Relaxed structures from a DFT study of EtI adsorbed on α-cristobalite SiO2(101) with 4.9 single silanols per nm²

They can include metastable forms and reference structures, such as a clean host or a free molecule. Learned potentials proposed many of the starting structures, and made any amorphous part.

A slab (C2H21IO64Si32), relaxed in r2SCAN+rVV10 with the first 40 atoms held:
120
Lattice="12.8567 0 0 -2.0524 12.6918 0 0 0 29" pbc="T T F"
H 7.08 2.814 5
H 3.353 5.987 5
H -0.375 9.16 5
H 8.755 12.333 5
H 1.73 0.184 5.474
H 10.859 3.357 5.474
H 7.132 6.53 5.474
H 3.405 9.703 5.474
O 5.86 1.102 6.332
O 2.133 4.275 6.332
O 11.262 7.448 6.332
O 7.535 10.621 6.332
Si 6.589 2.542 6.355
Si 2.862 5.715 6.355
Si -0.866 8.888 6.355
Si 8.264 12.061 6.355
Si 2.254 0.294 6.843
O 9.267 0.518 6.773
Si 11.383 3.467 6.843
O 5.539 3.691 6.773
Si 7.656 6.64 6.843
O 1.812 6.864 6.773
Si 3.929 9.813 6.843
O 10.941 10.037 6.773
O 0 2.816 6.898
O 9.129 5.989 6.898
O 5.402 9.162 6.898
O 1.675 12.335 6.898
Si 5.232 0.017 7.345
O 2.383 1.84 7.29
Si 1.505 3.19 7.345
O 11.512 5.013 7.29
Si 10.634 6.363 7.345
O 7.785 8.186 7.29
Si 6.907 9.536 7.345
O 4.058 11.358 7.29
O 7.806 2.577 7.414
O 4.078 5.75 7.414
O 0.351 8.923 7.414
O 9.48 12.096 7.414
Si 1.647 8.064 7.848
Si 9.105 1.719 7.855
O 10.409 2.673 7.864
Si 5.377 4.893 7.852
O 6.68 5.847 7.864
O 2.953 9.015 7.866
Si 10.782 11.239 7.853
O -0.774 12.196 7.862
O 5.249 0.652 8.829
O 1.544 3.835 8.82
O 10.651 6.996 8.828
O 6.935 10.148 8.838
O 1.41 7.482 9.335
O 8.912 1.161 9.361
O 5.176 4.328 9.352
O 10.609 10.677 9.356
O 0.076 2.149 10.197
Si 0.855 3.568 10.246
O 9.189 5.338 10.245
Si 4.595 0.386 10.275
Si 9.984 6.75 10.273
O 5.441 8.526 10.275
Si 6.28 9.914 10.291
O 1.785 11.646 10.25
O 3.558 1.575 10.626
O -0.177 4.762 10.574
O 8.979 7.962 10.619
O 5.285 11.147 10.609
Si 9.387 1.369 10.897
Si 5.645 4.526 10.89
Si 1.912 7.657 10.861
Si 11.079 10.888 10.893
O 3.379 7.01 11.032
O 10.863 0.761 11.128
O 7.115 3.911 11.12
O -0.307 10.275 11.146
O 9.498 2.932 11.29
O 5.753 6.087 11.297
O 2.049 9.213 11.267
O -1.662 12.455 11.277
O 5.759 0.422 11.398
Si 12.409 1.137 11.357
O 2.003 3.58 11.386
Si 8.653 4.306 11.382
O 11.15 6.74 11.396
Si 4.9 7.458 11.364
O 7.432 9.902 11.422
Si 1.249 10.611 11.387
Si 3.327 2.721 11.747
Si -0.392 5.868 11.738
O 8.345 0.579 11.85
O 4.59 3.724 11.82
O 0.883 6.864 11.828
Si 8.784 9.078 11.786
O 10.017 10.123 11.83
Si 5.034 12.259 11.758
O -0.226 1.873 12.801
O 8.815 5.007 12.844
O 5.05 8.188 12.809
O 1.495 11.278 12.852
H 0.666 1.801 13.166
O 2.973 2.047 13.188
H -0.483 4.169 13.188
H 9.708 5.047 13.206
O -0.674 5.115 13.154
O 8.673 8.381 13.239
H 2.408 11.254 13.171
O 4.683 11.531 13.171
H 3.003 5.502 13.299
H 8.416 7.454 13.27
H 3.409 1.219 13.416
H 5.112 10.687 13.352
H 5.142 7.605 13.581
C 2.925 5.467 14.383
H 1.099 6.521 14.622
H 2.518 7.574 14.623
H 2.568 4.487 14.691
C 2.134 6.611 14.961
I 4.995 5.49 15.072
H 2.143 6.596 16.051

A slab (C2H21IO64Si32), relaxed in r2SCAN+rVV10 with the first 40 atoms held:
120
Lattice="12.8567 0 0 -2.0524 12.6918 0 0 0 29" pbc="T T F"
H 7.08 2.814 5
H 3.353 5.987 5
H -0.375 9.16 5
H 8.755 12.333 5
H 1.73 0.184 5.474
H 10.859 3.357 5.474
H 7.132 6.53 5.474
H 3.405 9.703 5.474
O 5.86 1.102 6.332
O 2.133 4.275 6.332
O 11.262 7.448 6.332
O 7.535 10.621 6.332
Si 6.589 2.542 6.355
Si 2.862 5.715 6.355
Si -0.866 8.888 6.355
Si 8.264 12.061 6.355
Si 2.254 0.294 6.843
O 9.267 0.518 6.773
Si 11.383 3.467 6.843
O 5.539 3.691 6.773
Si 7.656 6.64 6.843
O 1.812 6.864 6.773
Si 3.929 9.813 6.843
O 10.941 10.037 6.773
O 0 2.816 6.898
O 9.129 5.989 6.898
O 5.402 9.162 6.898
O 1.675 12.335 6.898
Si 5.232 0.017 7.345
O 2.383 1.84 7.29
Si 1.505 3.19 7.345
O 11.512 5.013 7.29
Si 10.634 6.363 7.345
O 7.785 8.186 7.29
Si 6.907 9.536 7.345
O 4.058 11.358 7.29
O 7.806 2.577 7.414
O 4.078 5.75 7.414
O 0.351 8.923 7.414
O 9.48 12.096 7.414
Si 9.106 1.72 7.854
O 10.409 2.675 7.864
Si 5.377 4.892 7.854
O 6.68 5.847 7.863
Si 1.647 8.064 7.851
O 2.953 9.016 7.865
Si 10.782 11.238 7.852
O -0.775 12.195 7.864
O 5.249 0.667 8.817
O 1.529 3.837 8.821
O 10.676 7.009 8.818
O 6.901 10.153 8.843
O 1.42 7.484 9.34
O 8.928 1.159 9.36
O 5.188 4.318 9.353
O 10.603 10.665 9.353
O 0.078 2.171 10.234
O 9.188 5.353 10.209
Si 9.986 6.763 10.246
O 1.767 11.677 10.239
Si 4.582 0.414 10.258
Si 0.857 3.592 10.26
O 5.464 8.528 10.329
Si 6.263 9.934 10.311
O 3.55 1.612 10.592
O -0.169 4.792 10.596
O 8.973 7.979 10.556
O 5.278 11.163 10.671
Si 9.4 1.387 10.894
Si 5.656 4.528 10.89
Si 1.919 7.677 10.868
Si 11.082 10.877 10.887
O 7.134 3.926 11.133
O 3.38 7.03 11.053
O -0.302 10.277 11.143
O 10.869 0.774 11.16
O 2.061 9.241 11.244
O 9.521 2.954 11.265
O 5.767 6.089 11.277
O -1.671 12.443 11.264
O 5.749 0.46 11.371
Si 12.422 1.137 11.378
O 2.015 3.612 11.389
Si 8.675 4.326 11.361
O 11.132 6.775 11.387
Si 4.898 7.448 11.406
O 7.445 9.933 11.422
Si 1.253 10.631 11.375
Si 3.332 2.739 11.738
Si -0.403 5.914 11.744
Si 8.778 9.068 11.739
O 4.612 3.722 11.83
O 0.867 6.909 11.832
O 10.029 10.093 11.832
Si 5.018 12.317 11.784
O 8.35 0.617 11.852
O -0.185 1.818 12.841
O 8.897 5.045 12.811
O 1.497 11.305 12.838
O 4.936 8.052 12.904
H 0.734 1.801 13.147
O 2.966 2.018 13.154
H 9.801 5.007 13.157
O -0.761 5.19 13.159
H 8.673 7.352 13.18
O 8.564 8.311 13.159
H 2.403 11.258 13.176
O 4.617 11.706 13.228
H 3.389 1.173 13.346
H -0.374 4.325 13.328
H 5.772 8.283 13.323
H 8.055 11.7 13.359
H 5.243 11.203 13.772
H 9.436 12.393 14.206
C 8.426 11.992 14.341
H 9.847 0.103 14.722
H 9.063 9.985 14.902
C 8.494 10.825 15.29
I 6.527 9.963 15.66
H 8.84 11.096 16.282

A slab (C2H21IO64Si32), relaxed in r2SCAN+rVV10 with the first 40 atoms held:
120
Lattice="12.8567 0 0 -2.0524 12.6918 0 0 0 29" pbc="T T F"
H 7.08 2.814 5
H 3.353 5.987 5
H -0.375 9.16 5
H 8.755 12.333 5
H 1.73 0.184 5.474
H 10.859 3.357 5.474
H 7.132 6.53 5.474
H 3.405 9.703 5.474
O 5.86 1.102 6.332
O 2.133 4.275 6.332
O 11.262 7.448 6.332
O 7.535 10.621 6.332
Si 6.589 2.542 6.355
Si 2.862 5.715 6.355
Si -0.866 8.888 6.355
Si 8.264 12.061 6.355
Si 2.254 0.294 6.843
O 9.267 0.518 6.773
Si 11.383 3.467 6.843
O 5.539 3.691 6.773
Si 7.656 6.64 6.843
O 1.812 6.864 6.773
Si 3.929 9.813 6.843
O 10.941 10.037 6.773
O 0 2.816 6.898
O 9.129 5.989 6.898
O 5.402 9.162 6.898
O 1.675 12.335 6.898
Si 5.232 0.017 7.345
O 2.383 1.84 7.29
Si 1.505 3.19 7.345
O 11.512 5.013 7.29
Si 10.634 6.363 7.345
O 7.785 8.186 7.29
Si 6.907 9.536 7.345
O 4.058 11.358 7.29
O 7.806 2.577 7.414
O 4.078 5.75 7.414
O 0.351 8.923 7.414
O 9.48 12.096 7.414
Si 9.105 1.718 7.852
O 10.407 2.675 7.864
Si 5.38 4.892 7.854
O 6.679 5.85 7.862
Si 1.65 8.065 7.853
O 2.953 9.02 7.863
Si 10.78 11.238 7.853
O -0.775 12.194 7.863
O 5.25 0.66 8.823
O 1.52 3.829 8.825
O 10.643 7.008 8.822
O 6.921 10.18 8.823
O 8.914 1.136 9.348
O 5.21 4.312 9.353
O 1.451 7.501 9.355
O 10.589 10.667 9.353
O 0.028 2.196 10.243
O 9.157 5.375 10.246
O 5.426 8.556 10.246
O 1.719 11.707 10.239
Si 4.561 0.431 10.258
Si 0.831 3.603 10.261
Si 9.956 6.785 10.26
Si 6.236 9.958 10.262
O 3.544 1.644 10.575
O -0.173 4.827 10.581
O 8.95 8.003 10.589
O 5.231 11.183 10.58
Si 9.37 1.37 10.885
Si 5.646 4.553 10.898
Si 1.912 7.72 10.893
Si 11.044 10.893 10.893
O 3.38 7.111 11.148
O 10.836 0.763 11.164
O 9.486 2.941 11.228
O 7.114 3.953 11.205
O 5.757 6.127 11.226
O -0.342 10.29 11.16
O 2.029 9.287 11.266
O -1.695 12.463 11.252
O 5.713 0.456 11.396
Si 12.384 1.148 11.383
O 1.982 3.614 11.399
Si 8.671 4.324 11.388
O 11.116 6.799 11.388
Si 4.926 7.499 11.378
O 7.392 9.978 11.393
Si 1.206 10.669 11.383
Si 3.314 2.756 11.735
Si -0.415 5.94 11.734
Si 8.714 9.114 11.749
Si 4.99 12.289 11.739
O 8.304 0.606 11.836
O 4.574 3.763 11.816
O 0.852 6.939 11.836
O 9.983 10.117 11.835
O -0.233 1.826 12.846
O 5.154 8.181 12.841
O 1.446 11.365 12.839
O 8.968 4.976 12.853
O 2.985 2.01 13.145
H 9.9 4.983 13.118
O -0.782 5.206 13.143
H 0.675 1.785 13.179
H 6.027 8.045 13.235
O 8.371 8.395 13.165
H 2.349 11.309 13.18
O 4.649 11.555 13.153
H 3.327 1.116 13.265
H -0.362 4.36 13.334
H 5.041 10.689 13.315
H 6.45 2.557 13.416
H 8.736 7.524 13.351
C 6.464 2.365 14.488
H 7.09 1.485 14.67
H 5.448 2.136 14.81
H 8.017 3.832 14.898
I 5.84 5.333 14.998
C 7.034 3.536 15.25
H 7.048 3.379 16.325

A slab (C2H21IO64Si32), relaxed in r2SCAN+rVV10 with the first 40 atoms held:
120
Lattice="12.8567 0 0 -2.0524 12.6918 0 0 0 29" pbc="T T F"
H 7.08 2.814 5
H 3.353 5.987 5
H -0.375 9.16 5
H 8.755 12.333 5
H 1.73 0.184 5.474
H 10.859 3.357 5.474
H 7.132 6.53 5.474
H 3.405 9.703 5.474
O 5.86 1.102 6.332
O 2.133 4.275 6.332
O 11.262 7.448 6.332
O 7.535 10.621 6.332
Si 6.589 2.542 6.355
Si 2.862 5.715 6.355
Si -0.866 8.888 6.355
Si 8.264 12.061 6.355
Si 2.254 0.294 6.843
O 9.267 0.518 6.773
Si 11.383 3.467 6.843
O 5.539 3.691 6.773
Si 7.656 6.64 6.843
O 1.812 6.864 6.773
Si 3.929 9.813 6.843
O 10.941 10.037 6.773
O 0 2.816 6.898
O 9.129 5.989 6.898
O 5.402 9.162 6.898
O 1.675 12.335 6.898
Si 5.232 0.017 7.345
O 2.383 1.84 7.29
Si 1.505 3.19 7.345
O 11.512 5.013 7.29
Si 10.634 6.363 7.345
O 7.785 8.186 7.29
Si 6.907 9.536 7.345
O 4.058 11.358 7.29
O 7.806 2.577 7.414
O 4.078 5.75 7.414
O 0.351 8.923 7.414
O 9.48 12.096 7.414
Si 5.373 4.892 7.85
Si 9.105 1.719 7.854
O 10.407 2.674 7.864
O 6.68 5.842 7.865
Si 1.653 8.066 7.853
O 2.954 9.022 7.862
Si 10.779 11.239 7.855
O -0.773 12.192 7.863
O 5.27 0.659 8.822
O 1.525 3.827 8.825
O 10.662 6.977 8.837
O 6.932 10.173 8.826
O 5.128 4.321 9.34
O 8.911 1.148 9.354
O 1.475 7.507 9.357
O 10.584 10.684 9.361
Si 4.582 0.398 10.249
O 0.055 2.171 10.237
O 5.508 8.477 10.237
O 1.741 11.676 10.202
Si 0.853 3.583 10.268
O 9.16 5.365 10.277
Si 10.005 6.749 10.291
Si 6.27 9.906 10.267
O 3.559 1.6 10.578
O -0.153 4.796 10.609
O 9.014 7.986 10.605
O 5.233 11.099 10.606
Si 9.371 1.357 10.894
Si 5.632 4.496 10.866
Si 1.941 7.72 10.895
Si 11.055 10.894 10.898
O 7.101 3.853 11.021
O 10.844 0.753 11.143
O 3.415 7.113 11.146
O -0.328 10.284 11.133
O 9.472 2.922 11.28
O 5.769 6.052 11.278
O 2.056 9.287 11.28
O -1.686 12.459 11.288
O 5.73 0.398 11.391
Si 12.386 1.144 11.383
O 2.016 3.575 11.392
Si 8.62 4.292 11.362
O 11.157 6.738 11.422
Si 4.969 7.451 11.382
O 7.426 9.942 11.398
Si 1.218 10.661 11.36
Si 3.332 2.706 11.741
Si 5.005 12.233 11.739
O 8.314 0.554 11.825
O 4.602 3.704 11.835
Si -0.352 5.905 11.781
O 0.882 6.949 11.832
Si 8.757 9.093 11.758
O 10.01 10.111 11.852
O -0.272 1.856 12.838
O 8.77 5.004 12.815
O 5.214 8.146 12.838
O 1.437 11.395 12.805
O 3.022 1.946 13.149
H 3.233 1.004 13.187
H 0.631 1.867 13.184
H -0.612 4.236 13.235
O -0.488 5.191 13.224
H 6.122 8.103 13.168
O 8.408 8.36 13.169
H 2.329 11.328 13.17
O 4.682 11.524 13.173
H 6.807 2.366 13.261
H 8.831 7.512 13.346
H 5.016 10.629 13.303
H 8.979 4.421 13.562
C 6.557 2.492 14.314
H 5.523 2.161 14.451
H 6.598 3.556 14.553
H 7.461 0.62 14.945
I 9.549 2.251 15.007
C 7.457 1.675 15.203
H 7.248 1.803 16.261
